Relaxed structures: I-4 Ti3Ge(100) on P3221 SiO2(10-10)

1 cell of Ti3Ge(100) on 2 of SiO2(10-10), with [001] along [0001]; the film is strained by +5.0% and −4.3% in the plane and +0.6% along its normal. The learned potential PET-MAD placed the film on the substrate, for up to three pairs of terminations. DFT then relaxed up to 6 Å on each side of the interface, with the rest of the substrate held and the rest of the film rigid, and the same atoms of each slab alone.

The interface (12 Ge, 60 O, 30 Si and 36 Ti atoms), relaxed in r2SCAN+rVV10:
138
Lattice="0 5.3827 0 -9.748 0 0 0 0 50.4" pbc="T T F"
O -5.275 4.505 7.171
O -0.401 4.505 7.171
Si -4.905 3.753 8.422
Si -0.031 3.753 8.422
O -5.613 2.419 8.964
O -0.739 2.419 8.964
O -8.673 4.196 9.518
O -3.799 4.196 9.518
O -7.62 1.178 10.108
O -2.746 1.178 10.108
Si -6.153 1.794 10.354
Si -1.279 1.794 10.354
Si -8.588 5.38 10.63
Si -3.714 5.38 10.63
O -5.193 0.599 10.861
O -0.319 0.599 10.861
O -6.186 2.972 11.457
O -1.312 2.972 11.457
O -8.052 4.76 12.013
O -3.178 4.76 12.013
Si -7.129 3.579 12.617
Si -2.255 3.579 12.617
O -8.072 2.396 13.181
O -3.198 2.396 13.181
O -6.204 4.193 13.782
O -1.33 4.193 13.782
O -5.219 1.19 14.35
O -0.345 1.19 14.35
Si -8.616 1.794 14.576
Si -3.742 1.794 14.576
Si -6.179 0 14.876
Si -1.305 0 14.876
O -7.656 0.604 15.102
O -2.782 0.604 15.102
O -8.641 2.984 15.67
O -3.767 2.984 15.67
O -5.636 4.779 16.268
O -0.762 4.779 16.268
Si -9.575 3.588 16.836
Si -4.701 3.588 16.836
O -5.636 2.398 17.405
O -0.762 2.398 17.405
O -8.641 4.193 18.003
O -3.767 4.193 18.003
O -7.656 1.19 18.571
O -2.782 1.19 18.571
Si -6.179 1.794 18.797
Si -1.305 1.794 18.797
Si -8.616 0 19.097
Si -3.742 0 19.097
O -5.219 0.604 19.323
O -0.345 0.604 19.323
O -6.204 2.984 19.891
O -1.33 2.984 19.891
O -8.073 4.779 20.489
O -3.199 4.779 20.489
Si -7.138 3.588 21.057
Si -2.264 3.588 21.057
O -8.073 2.398 21.626
O -3.199 2.398 21.626
O -6.204 4.193 22.224
O -1.33 4.193 22.224
O -5.219 1.19 22.792
O -0.345 1.19 22.792
Si -8.616 1.794 23.018
Si -3.742 1.794 23.018
Si -6.177 0.001 23.306
Si -1.298 0.003 23.313
O -7.651 0.603 23.538
O -2.782 0.596 23.521
O -3.816 2.932 24.147
O -8.659 2.966 24.164
O -5.609 4.748 24.674
O -0.723 4.84 24.711
Si -4.854 3.451 25.256
Si -9.613 3.603 25.324
O -0.99 2.449 25.63
O -5.936 2.337 25.718
O -3.154 1.059 26.51
O -3.916 3.866 26.544
O -8.851 4.125 26.653
Si -1.676 1.7 26.85
O -8.043 1.23 26.968
Si -6.484 1.565 27.043
O -5.705 0.124 27.18
Si -4.053 5.313 27.35
O -0.735 0.548 27.518
Si -8.841 5.365 27.835
O -1.869 2.68 28.161
O -5.876 2.411 28.326
Ti -3.85 2.799 28.774
Ti -6.364 4.23 29.122
Ti -1.049 1.25 29.534
Ge -3.762 0.037 29.602
Ti -1.611 3.891 29.91
Ge -8.501 2.615 30.091
Ti -5.852 1.575 30.395
Ti -8.495 5.301 30.511
Ti -3.01 1.78 31.397
Ti -4.891 4.006 31.457
Ge -1.006 0.128 31.916
Ti -0.412 2.809 32.054
Ti -7.32 2.905 32.452
Ge -6.748 0.241 32.565
Ti -2.809 3.889 33.255
Ti -4.707 1.715 33.365
Ti -9.01 5.368 33.823
Ti -1.791 1.438 34.132
Ge -9.095 2.671 34.417
Ti -5.747 4.077 34.499
Ti -6.923 1.392 35.183
Ge -3.562 5.369 35.254
Ti -1.107 4.169 35.53
Ti -3.624 2.706 35.887
Ti -7.972 4.397 36.293
Ti -0.074 1.22 36.5
Ge -5.961 2.929 37.036
Ti -5.319 0.205 37.135
Ti -2.467 0.192 37.66
Ge -1.822 2.897 37.761
Ti -7.704 1.221 38.303
Ti -9.57 4.405 38.533
Ti -4.169 2.63 38.862
Ti -6.691 4.159 39.27
Ge -4.245 5.328 39.507
Ti -0.882 1.386 39.649
Ti -2.056 4.058 40.301
Ge -8.456 2.671 40.406
Ti -6.013 1.434 40.671
Ti -8.506 5.365 41.09
Ti -3.155 1.603 41.356
Ti -5.028 3.911 41.55
Ge -1.027 0.233 42.239
Ti -0.568 2.856 42.205
Ti -7.331 2.756 42.765
Ti -3.015 4.229 42.941
Ge -6.804 0.056 43.02
Ti -4.829 1.591 43.249

The strained slab of I-4 Ti3Ge(100) alone (12 Ge and 36 Ti atoms), relaxed in r2SCAN+rVV10:
48
Lattice="0 5.3827 0 -9.748 0 0 0 0 28" pbc="T T F"
Ti -3.983 2.846 6.906
Ge -3.955 0.091 7.183
Ti -6.416 4.117 7.173
Ti -1.153 1.362 7.398
Ge -8.515 2.56 7.848
Ti -1.853 3.966 7.963
Ti -5.946 1.548 8.279
Ti -8.527 5.244 8.621
Ti -3.052 1.724 9.216
Ti -4.889 3.989 9.335
Ge -1.064 0.162 9.845
Ti -0.431 2.806 9.932
Ti -7.329 2.878 10.331
Ge -6.736 0.226 10.503
Ti -2.832 3.875 11.145
Ti -4.72 1.706 11.307
Ti -9.032 5.357 11.705
Ti -1.794 1.447 12.058
Ge -9.096 2.659 12.317
Ti -5.748 4.065 12.399
Ti -6.924 1.381 13.084
Ge -3.563 5.358 13.154
Ti -1.108 4.158 13.43
Ti -3.625 2.695 13.787
Ti -7.974 4.386 14.193
Ti -0.075 1.209 14.4
Ge -5.962 2.917 14.937
Ti -5.32 0.194 15.035
Ti -2.469 0.181 15.56
Ge -1.823 2.886 15.661
Ti -7.706 1.21 16.203
Ti -9.571 4.394 16.433
Ti -4.17 2.619 16.762
Ti -6.693 4.148 17.171
Ge -4.246 5.317 17.408
Ti -0.883 1.375 17.549
Ti -2.057 4.047 18.201
Ge -8.457 2.66 18.306
Ti -6.014 1.423 18.571
Ti -8.507 5.354 18.99
Ti -3.156 1.592 19.257
Ti -5.029 3.9 19.45
Ge -1.028 0.222 20.139
Ti -0.569 2.845 20.105
Ti -7.333 2.744 20.665
Ti -3.016 4.218 20.841
Ge -6.805 0.045 20.92
Ti -4.83 1.579 21.149

The interface (12 Ge, 60 O, 30 Si and 36 Ti atoms), relaxed in r2SCAN+rVV10:
138
Lattice="0 5.3827 0 -9.748 0 0 0 0 50.4" pbc="T T F"
O -5.275 4.505 6.946
O -0.401 4.505 6.946
Si -4.905 3.753 8.197
Si -0.031 3.753 8.197
O -5.613 2.419 8.739
O -0.739 2.419 8.739
O -8.673 4.196 9.293
O -3.799 4.196 9.293
O -7.62 1.178 9.883
O -2.746 1.178 9.883
Si -6.153 1.794 10.128
Si -1.279 1.794 10.128
Si -8.588 5.38 10.404
Si -3.714 5.38 10.404
O -5.193 0.599 10.635
O -0.319 0.599 10.635
O -6.186 2.972 11.231
O -1.312 2.972 11.231
O -8.052 4.76 11.788
O -3.178 4.76 11.788
Si -7.129 3.579 12.391
Si -2.255 3.579 12.391
O -8.072 2.396 12.955
O -3.198 2.396 12.955
O -6.204 4.193 13.556
O -1.33 4.193 13.556
O -5.219 1.19 14.124
O -0.345 1.19 14.124
Si -8.616 1.794 14.35
Si -3.742 1.794 14.35
Si -6.179 0 14.65
Si -1.305 0 14.65
O -7.656 0.604 14.876
O -2.782 0.604 14.876
O -8.641 2.984 15.444
O -3.767 2.984 15.444
O -5.636 4.779 16.042
O -0.762 4.779 16.042
Si -9.575 3.588 16.611
Si -4.701 3.588 16.611
O -5.636 2.398 17.179
O -0.762 2.398 17.179
O -8.641 4.193 17.777
O -3.767 4.193 17.777
O -7.656 1.19 18.345
O -2.782 1.19 18.345
Si -6.179 1.794 18.571
Si -1.305 1.794 18.571
Si -8.616 0 18.871
Si -3.742 0 18.871
O -5.219 0.604 19.097
O -0.345 0.604 19.097
O -6.204 2.984 19.666
O -1.33 2.984 19.666
O -8.073 4.779 20.263
O -3.199 4.779 20.263
Si -7.138 3.588 20.832
Si -2.264 3.588 20.832
O -8.073 2.398 21.4
O -3.199 2.398 21.4
O -6.204 4.193 21.998
O -1.33 4.193 21.998
O -5.219 1.19 22.566
O -0.345 1.19 22.566
Si -8.616 1.794 22.792
Si -3.742 1.794 22.792
Si -6.18 0.006 23.085
Si -1.302 0.001 23.089
O -7.657 0.601 23.311
O -2.782 0.603 23.313
O -8.689 2.957 23.896
O -3.771 2.977 23.913
O -5.616 4.815 24.485
O -0.754 4.784 24.476
Si -4.759 3.567 25.045
Si -9.637 3.548 25.058
O -5.805 2.373 25.414
O -0.929 2.441 25.618
O -8.629 4.02 26.224
O -3.967 4.088 26.368
O -2.959 1.125 26.6
O -7.906 1.151 26.592
Si -6.467 1.82 26.763
Si -1.439 1.626 26.911
O -0.532 0.325 27.197
Si -8.7 5.246 27.326
Si -3.888 0.01 27.357
O -5.476 0.627 27.42
O -6.317 2.934 27.942
O -1.404 2.572 28.259
Ti -6.842 4.431 29.17
Ti -5.173 1.865 29.252
Ti -9.698 2.926 29.641
Ge -3.454 5.277 29.708
Ti -2.692 2.763 29.807
Ge -8.989 0.378 30.005
Ti -7.037 1.753 30.963
Ti -5.267 3.908 31.254
Ti -1.365 5.239 31.331
Ti -8.37 4.016 31.784
Ge -1.205 2.592 31.931
Ti -4.229 1.35 32.009
Ge -6.556 0.149 32.936
Ti -9.056 1.226 33.044
Ti -3.138 3.965 32.975
Ti -6.512 2.789 33.551
Ti -2.148 0.919 33.942
Ti -0.353 4.088 34.09
Ge -4.184 2.405 34.663
Ti -4.826 5.129 34.762
Ti -7.677 5.142 35.287
Ge -8.323 2.437 35.388
Ti -2.44 4.113 35.93
Ti -0.576 0.946 36.138
Ti -5.984 2.668 36.533
Ti -3.481 1.162 36.904
Ti -9.272 3.949 37.249
Ge -5.923 5.355 37.167
Ti -8.096 1.251 37.934
Ge -1.709 2.656 38.005
Ti -4.164 3.856 38.281
Ti -1.619 5.349 38.651
Ti -7.057 3.659 39.02
Ti -5.181 1.414 39.219
Ge -9.065 5.12 39.834
Ti -9.702 2.465 39.976
Ti -2.765 2.519 40.401
Ge -3.419 5.163 40.486
Ti -7.243 1.358 40.993
Ti -5.423 3.6 41.126
Ti -1.136 0.065 41.682
Ti -8.292 3.808 42.037
Ti -4.24 1.363 42.332
Ge -1.125 2.737 42.508
Ti -3.538 3.997 42.934
Ti -8.746 1.161 43.138
Ge -6.292 5.246 43.168
Ti -6.339 2.509 43.48

The strained slab of I-4 Ti3Ge(100) alone (12 Ge and 36 Ti atoms), relaxed in r2SCAN+rVV10:
48
Lattice="0 5.3827 0 -9.748 0 0 0 0 28" pbc="T T F"
Ti -7.189 3.623 6.816
Ge -8.922 0.099 6.964
Ti -5.631 0.771 7.166
Ti -9.648 2.723 7.298
Ge -3.344 5.21 7.799
Ti -2.895 2.582 7.9
Ti -7.405 1.617 8.704
Ti -5.495 3.874 8.79
Ti -1.039 0.108 8.895
Ti -8.353 4.091 9.405
Ge -1.029 2.797 9.639
Ti -4.436 1.337 9.733
Ti -3.207 4.023 10.437
Ge -6.595 0.144 10.645
Ti -9.087 1.285 10.854
Ti -6.523 2.836 11.221
Ti -2.162 1.025 11.521
Ti -0.33 4.212 11.809
Ge -4.165 2.496 12.334
Ti -4.807 5.22 12.433
Ti -7.658 5.232 12.958
Ge -8.303 2.528 13.059
Ti -2.421 4.203 13.601
Ti -0.557 1.036 13.809
Ti -5.965 2.759 14.204
Ti -3.461 1.253 14.575
Ge -5.904 0.063 14.838
Ti -9.252 4.039 14.921
Ti -8.076 1.342 15.605
Ge -1.689 2.747 15.676
Ti -4.145 3.947 15.952
Ti -1.6 0.056 16.322
Ti -7.038 3.75 16.691
Ti -5.161 1.505 16.89
Ge -9.045 5.211 17.505
Ti -9.683 2.555 17.647
Ti -2.746 2.61 18.072
Ge -3.4 5.253 18.158
Ti -7.224 1.449 18.664
Ti -5.404 3.69 18.797
Ti -1.117 0.155 19.354
Ti -8.273 3.898 19.708
Ti -4.221 1.453 20.003
Ge -1.105 2.827 20.179
Ti -3.519 4.087 20.605
Ti -8.727 1.251 20.809
Ge -6.272 5.336 20.84
Ti -6.32 2.6 21.151

The interface (12 Ge, 60 O, 30 Si and 36 Ti atoms), relaxed in r2SCAN+rVV10:
138
Lattice="0 5.3827 0 -9.748 0 0 0 0 50.4" pbc="T T F"
O -8.764 3.945 7.48
O -3.89 3.945 7.48
O -6.995 0.761 7.719
O -2.122 0.761 7.719
Si -8.28 5.165 8.269
Si -3.406 5.165 8.269
Si -5.91 1.584 8.487
Si -1.036 1.584 8.487
O -9.342 1.032 8.576
O -4.468 1.032 8.576
O -6.19 2.802 9.432
O -1.316 2.802 9.432
O -7.778 4.863 9.834
O -2.904 4.863 9.834
Si -7.112 3.586 10.529
Si -2.238 3.586 10.529
O -8.122 2.469 11.104
O -3.248 2.469 11.104
O -6.176 4.16 11.715
O -1.302 4.16 11.715
O -5.216 1.18 12.238
O -0.342 1.18 12.238
Si -8.619 1.802 12.483
Si -3.745 1.802 12.483
Si -6.179 0 12.784
Si -1.305 0 12.784
O -7.656 0.604 13.01
O -2.782 0.604 13.01
O -8.641 2.984 13.579
O -3.767 2.984 13.579
O -5.636 4.779 14.176
O -0.762 4.779 14.176
Si -9.575 3.588 14.745
Si -4.701 3.588 14.745
O -5.636 2.398 15.313
O -0.762 2.398 15.313
O -8.641 4.193 15.911
O -3.767 4.193 15.911
O -7.656 1.19 16.479
O -2.782 1.19 16.479
Si -6.179 1.794 16.705
Si -1.305 1.794 16.705
Si -8.616 0 17.005
Si -3.742 0 17.005
O -5.219 0.604 17.231
O -0.345 0.604 17.231
O -6.204 2.984 17.799
O -1.33 2.984 17.799
O -8.073 4.779 18.397
O -3.199 4.779 18.397
Si -7.138 3.588 18.966
Si -2.264 3.588 18.966
O -8.073 2.398 19.534
O -3.199 2.398 19.534
O -6.204 4.193 20.132
O -1.33 4.193 20.132
O -5.219 1.19 20.7
O -0.345 1.19 20.7
Si -8.616 1.794 20.926
Si -3.742 1.794 20.926
Si -6.179 0 21.226
Si -1.305 0 21.226
O -7.656 0.604 21.452
O -2.782 0.604 21.452
O -8.641 2.984 22.02
O -3.767 2.984 22.02
O -5.609 4.796 22.618
O -0.751 4.798 22.617
Si -9.526 3.645 23.192
Si -4.666 3.617 23.198
O -5.607 2.491 23.872
O -0.695 2.516 23.881
O -3.662 4.205 24.317
O -8.514 4.302 24.254
O -2.694 1.202 24.879
O -7.606 1.263 25.024
Si -6.11 1.811 25.24
Si -1.244 1.828 25.226
Si -8.553 0.02 25.433
Si -3.654 0.016 25.395
O -5.162 0.555 25.613
O -0.294 0.59 25.647
O -6.144 2.904 26.468
O -1.281 2.896 26.457
O -8.059 4.681 26.775
O -3.121 4.789 26.825
O -3.627 2.214 27.282
Si -7.305 3.482 27.543
Si -2.422 3.374 27.617
O -8.339 2.247 27.946
Ti -2.956 0.782 28.478
Ti -4.915 3.008 28.566
Ti -0.292 2.239 28.981
Ge -0.799 4.895 29.05
Ti -7.213 1.961 29.645
Ge -6.564 4.765 29.694
Ti -2.705 3.208 30.285
Ti -4.538 0.875 30.581
Ti -8.884 4.579 30.916
Ti -1.686 0.695 31.251
Ge -9 1.903 31.467
Ti -5.667 3.263 31.615
Ti -6.828 0.592 32.306
Ge -3.457 4.563 32.385
Ti -0.993 3.397 32.633
Ti -3.512 1.89 33.003
Ti -7.88 3.63 33.408
Ti -9.714 0.45 33.585
Ge -5.866 2.158 34.148
Ti -5.224 4.817 34.247
Ti -2.373 4.804 34.771
Ge -1.727 2.126 34.873
Ti -7.609 0.451 35.415
Ti -9.473 3.618 35.622
Ti -4.066 1.895 36.017
Ti -6.569 3.401 36.389
Ti -0.778 0.615 36.734
Ge -4.126 4.591 36.652
Ti -1.954 3.312 37.419
Ge -8.341 1.907 37.489
Ti -5.886 0.707 37.766
Ti -8.431 4.598 38.136
Ti -2.993 0.904 38.505
Ti -4.869 3.149 38.704
Ge -0.985 4.826 39.319
Ti -0.348 2.099 39.461
Ti -7.284 2.044 39.886
Ge -6.631 4.783 39.971
Ti -2.806 3.205 40.478
Ti -4.626 0.964 40.61
Ti -8.914 4.499 41.167
Ti -1.758 0.756 41.522
Ti -5.81 3.201 41.817
Ge -8.925 1.827 41.993
Ti -6.511 0.567 42.419
Ti -1.303 3.403 42.622
Ge -3.758 4.7 42.653
Ti -3.711 2.054 42.965
